Relaxed surfaces of CuNi7Ge2Si2 (Pm)

Miller indices refer to the conventional cell with roughly a = 5.0 Å, b = 3.8 Å, c = 7.1 Å, beta = 89.6°. A slab's termination, or an adsorbate's site, needn't be the most stable one. Unless it was free, the lattice is the bulk crystal's, which may come from another functional.

A (210) slab (5 Cu, 10 Ge, 35 Ni and 10 Si atoms), relaxed in r2SCAN with the first 30 atoms held:
60
Lattice="7.1375 0 0 -0.0274 9.0604 0 0 0 23.291" pbc="T T F"
Ge 2.82 2.027 5.681
Si 1.002 6.641 5.833
Ni 1.512 4.356 6.001
Ni 2.18 8.755 6.021
Ni 0.554 1.724 6.131
Ni 3.224 6.391 6.095
Ge 6.403 3.617 6.387
Cu 5.746 6.019 6.43
Si 4.449 8.269 6.414
Ni 5.114 1.462 6.542
Ni 4.08 3.81 6.49
Ni 6.767 8.356 6.525
Si 0.986 0.572 7.932
Ge 2.818 5.11 7.934
Ni 2.141 2.803 7.979
Ni 1.545 7.386 8.001
Ni 3.284 0.489 8.084
Ni 0.47 4.901 8.167
Ni 4.129 7.035 8.438
Si 4.422 2.429 8.512
Cu 5.676 0.122 8.612
Ni 6.806 2.398 8.595
Ni 5.157 4.626 8.652
Ge 6.449 6.849 8.715
Ni 1.583 1.468 10
Si 0.962 3.723 10.015
Ni 2.155 5.974 10.036
Ge 2.857 8.27 9.99
Ni 3.258 3.66 10.111
Ni 0.537 8.114 10.226
Ni 4.155 1.157 10.451
Si 4.42 5.58 10.638
Cu 5.676 3.291 10.669
Ni 6.807 5.555 10.67
Ni 5.129 7.786 10.718
Ge 6.492 0.961 10.773
Ni 2.209 0.023 12.11
Ge 2.931 2.338 12.091
Ni 1.631 4.578 12.063
Ni 3.241 6.765 12.241
Si 0.953 6.855 12.167
Ni 0.62 2.19 12.312
Ni 4.12 4.326 12.537
Ni 5.198 1.853 12.728
Cu 5.707 6.481 12.749
Si 4.464 8.706 12.738
Ni 6.849 8.747 12.693
Ge 6.475 4.106 12.84
Ni 3.314 0.874 14.248
Ni 2.297 3.199 14.201
Ni 0.589 5.475 14.202
Ni 1.592 7.802 14.194
Si 1.033 1.019 14.283
Ge 2.898 5.569 14.392
Ni 4.201 7.514 14.583
Ni 6.827 2.817 14.675
Ni 5.169 4.984 14.72
Cu 5.792 0.511 14.804
Si 4.539 2.743 14.83
Ge 6.468 7.185 15.127

A (210) slab (5 Cu, 10 Ge, 35 Ni and 10 Si atoms), relaxed in r2SCAN with the first 30 atoms held:
60
Lattice="7.1375 0 0 -0.0274 9.0604 0 0 0 23.291" pbc="T T F"
Ge 6.453 7.212 5.671
Si 4.517 2.762 5.947
Cu 5.772 0.529 5.979
Ni 6.814 2.829 6.101
Ni 5.138 4.999 6.061
Ni 4.186 7.537 6.228
Ge 2.871 5.596 6.428
Ni 3.298 0.886 6.532
Si 1.017 1.028 6.514
Ni 2.275 3.208 6.592
Ni 0.561 5.482 6.566
Ni 1.584 7.794 6.624
Ge 6.444 4.119 7.931
Ni 5.17 1.876 8.037
Cu 5.706 6.482 8.028
Si 4.447 8.739 8.069
Ni 6.84 8.736 8.074
Ni 4.083 4.333 8.241
Ni 0.58 2.208 8.482
Ni 3.258 6.81 8.595
Ni 2.182 0.064 8.67
Ge 2.884 2.359 8.715
Ni 1.583 4.618 8.706
Si 0.962 6.873 8.691
Ge 6.476 0.938 9.99
Cu 5.676 3.272 10.094
Ni 6.806 5.548 10.111
Si 4.428 5.564 10.135
Ni 5.157 7.776 10.054
Ni 4.134 1.127 10.276
Ni 0.54 8.103 10.548
Ni 3.243 3.65 10.671
Ni 2.152 5.96 10.729
Ni 1.558 1.467 10.776
Si 0.94 3.709 10.764
Ge 2.869 8.253 10.76
Ni 5.168 4.668 12.127
Ge 6.47 6.852 12.116
Cu 5.703 0.155 12.18
Si 4.415 2.445 12.276
Ni 6.775 2.452 12.256
Ni 4.143 7.052 12.345
Ni 0.488 4.899 12.618
Ni 3.287 0.484 12.673
Ni 2.141 2.805 12.805
Ge 2.826 5.123 12.842
Ni 1.566 7.403 12.774
Si 0.994 0.6 12.865
Ni 5.097 1.477 14.249
Ni 4.087 3.832 14.293
Ni 6.78 8.367 14.258
Ge 6.407 3.639 14.438
Cu 5.754 6.031 14.385
Si 4.461 8.283 14.364
Ni 0.557 1.743 14.672
Ni 3.234 6.405 14.681
Ni 1.521 4.373 14.789
Ni 2.198 8.777 14.757
Si 1.018 6.664 14.954
Ge 2.818 2.057 15.112

A (210) slab with H added as an adsorbate (5 Cu, 10 Ge, 1 H, 35 Ni and 10 Si atoms), relaxed in r2SCAN with the first 30 atoms held:
61
Lattice="7.1375 0 0 -0.0274 9.0604 0 0 0 23.291" pbc="T T F"
Ge 2.82 2.027 5.681
Si 1.002 6.641 5.833
Ni 1.512 4.356 6.001
Ni 2.18 8.755 6.021
Ni 0.554 1.724 6.131
Ni 3.224 6.391 6.095
Ge 6.403 3.617 6.387
Cu 5.746 6.019 6.43
Si 4.449 8.269 6.414
Ni 5.114 1.462 6.542
Ni 4.08 3.81 6.49
Ni 6.767 8.356 6.525
Si 0.986 0.572 7.932
Ge 2.818 5.11 7.934
Ni 2.141 2.803 7.979
Ni 1.545 7.386 8.001
Ni 3.284 0.489 8.084
Ni 0.47 4.901 8.167
Ni 4.129 7.035 8.438
Si 4.422 2.429 8.512
Cu 5.676 0.122 8.612
Ni 6.806 2.398 8.595
Ni 5.157 4.626 8.652
Ge 6.449 6.849 8.715
Ni 1.583 1.468 10
Si 0.962 3.723 10.015
Ni 2.155 5.974 10.036
Ge 2.857 8.27 9.99
Ni 3.258 3.66 10.111
Ni 0.537 8.114 10.226
Ni 4.151 1.159 10.445
Si 4.424 5.58 10.637
Cu 5.682 3.289 10.672
Ni 6.813 5.565 10.689
Ni 5.129 7.785 10.721
Ge 6.481 0.95 10.773
Ni 2.232 0.035 12.104
Ge 2.919 2.336 12.076
Ni 1.642 4.587 12.066
Ni 3.251 6.767 12.238
Si 0.968 6.87 12.191
Ni 0.591 2.223 12.276
Ni 4.119 4.316 12.533
Ni 5.167 1.839 12.742
Ni 6.882 8.762 12.709
Ge 6.471 4.137 12.831
Cu 5.705 6.513 12.773
Si 4.479 8.7 12.758
Ni 2.296 3.166 14.189
Ni 0.606 5.493 14.196
Ni 3.308 0.835 14.334
Si 1.02 1.079 14.256
Ni 1.604 7.854 14.255
Ge 2.909 5.539 14.379
Ni 4.196 7.504 14.64
Ni 6.804 2.852 14.668
Ni 5.182 4.999 14.714
Cu 5.823 0.515 14.811
Si 4.527 2.753 14.841
Ge 6.481 7.176 15.162
H 2.967 8.471 15.205

A (210) slab with H added as an adsorbate (5 Cu, 10 Ge, 1 H, 35 Ni and 10 Si atoms), relaxed in r2SCAN with the first 30 atoms held:
61
Lattice="7.1375 0 0 -0.0274 9.0604 0 0 0 23.291" pbc="T T F"
Ge 6.453 7.212 5.671
Si 4.517 2.762 5.947
Cu 5.772 0.529 5.979
Ni 6.814 2.829 6.101
Ni 5.138 4.999 6.061
Ni 4.186 7.537 6.228
Ge 2.871 5.596 6.428
Ni 3.298 0.886 6.532
Si 1.017 1.028 6.514
Ni 2.275 3.208 6.592
Ni 0.561 5.482 6.566
Ni 1.584 7.794 6.624
Ge 6.444 4.119 7.931
Ni 5.17 1.876 8.037
Cu 5.706 6.482 8.028
Si 4.447 8.739 8.069
Ni 6.84 8.736 8.074
Ni 4.083 4.333 8.241
Ni 0.58 2.208 8.482
Ni 3.258 6.81 8.595
Ni 2.182 0.064 8.67
Ge 2.884 2.359 8.715
Ni 1.583 4.618 8.706
Si 0.962 6.873 8.691
Ge 6.476 0.938 9.99
Cu 5.676 3.272 10.094
Ni 6.806 5.548 10.111
Si 4.428 5.564 10.135
Ni 5.157 7.776 10.054
Ni 4.134 1.127 10.276
Ni 0.539 8.105 10.555
Ni 3.246 3.651 10.671
Ni 2.145 5.971 10.71
Ni 1.559 1.477 10.78
Si 0.941 3.723 10.78
Ge 2.87 8.26 10.764
Ni 5.167 4.655 12.143
Ge 6.461 6.85 12.114
Cu 5.687 0.152 12.17
Si 4.417 2.446 12.276
Ni 6.782 2.451 12.256
Ni 4.131 7.048 12.359
Ni 3.284 0.49 12.692
Ni 0.491 4.908 12.659
Ni 2.148 2.815 12.817
Ge 2.844 5.102 12.791
Ni 1.568 7.384 12.768
Si 0.981 0.587 12.856
Ni 5.131 1.486 14.232
Ni 6.739 8.373 14.245
Ge 6.433 3.636 14.45
Ni 4.081 3.854 14.38
Cu 5.717 6.035 14.38
Si 4.422 8.274 14.383
Ni 0.592 1.738 14.676
Ni 3.186 6.351 14.71
Ni 1.566 4.405 14.833
Ni 2.157 8.711 14.755
Si 0.944 6.658 14.917
Ge 2.879 1.936 15.057
H 3.162 4.85 15.46

A (210) slab with H added as an adsorbate (5 Cu, 10 Ge, 1 H, 35 Ni and 10 Si atoms), relaxed in r2SCAN with the first 30 atoms held:
61
Lattice="7.1375 0 0 -0.0274 9.0604 0 0 0 23.291" pbc="T T F"
Ge 2.82 2.027 5.681
Si 1.002 6.641 5.833
Ni 1.512 4.356 6.001
Ni 2.18 8.755 6.021
Ni 0.554 1.724 6.131
Ni 3.224 6.391 6.095
Ge 6.403 3.617 6.387
Cu 5.746 6.019 6.43
Si 4.449 8.269 6.414
Ni 5.114 1.462 6.542
Ni 4.08 3.81 6.49
Ni 6.767 8.356 6.525
Si 0.986 0.572 7.932
Ge 2.818 5.11 7.934
Ni 2.141 2.803 7.979
Ni 1.545 7.386 8.001
Ni 3.284 0.489 8.084
Ni 0.47 4.901 8.167
Ni 4.129 7.035 8.438
Si 4.422 2.429 8.512
Cu 5.676 0.122 8.612
Ni 6.806 2.398 8.595
Ni 5.157 4.626 8.652
Ge 6.449 6.849 8.715
Ni 1.583 1.468 10
Si 0.962 3.723 10.015
Ni 2.155 5.974 10.036
Ge 2.857 8.27 9.99
Ni 3.258 3.66 10.111
Ni 0.537 8.114 10.226
Ni 4.155 1.161 10.437
Si 4.425 5.575 10.647
Cu 5.688 3.298 10.688
Ni 6.809 5.557 10.661
Ni 5.128 7.787 10.733
Ge 6.484 0.952 10.776
Ni 2.212 0.004 12.098
Ge 2.913 2.329 12.073
Ni 1.621 4.574 12.055
Si 0.947 6.853 12.164
Ni 0.595 2.175 12.32
Ni 3.237 6.751 12.255
Ni 4.107 4.311 12.547
Ni 5.169 1.827 12.716
Cu 5.71 6.459 12.746
Ni 6.845 8.748 12.718
Si 4.46 8.681 12.77
Ge 6.476 4.07 12.903
Ni 3.293 0.876 14.244
Ni 2.225 3.191 14.167
Ni 0.602 5.501 14.179
Ni 1.601 7.81 14.195
Si 1.041 0.997 14.266
Ge 2.904 5.543 14.401
Ni 4.199 7.483 14.609
Ni 6.748 2.695 14.726
Ni 5.182 4.99 14.73
Si 4.444 2.793 14.765
Cu 5.72 0.471 14.861
Ge 6.476 7.176 15.135
H 6.95 1.439 15.713
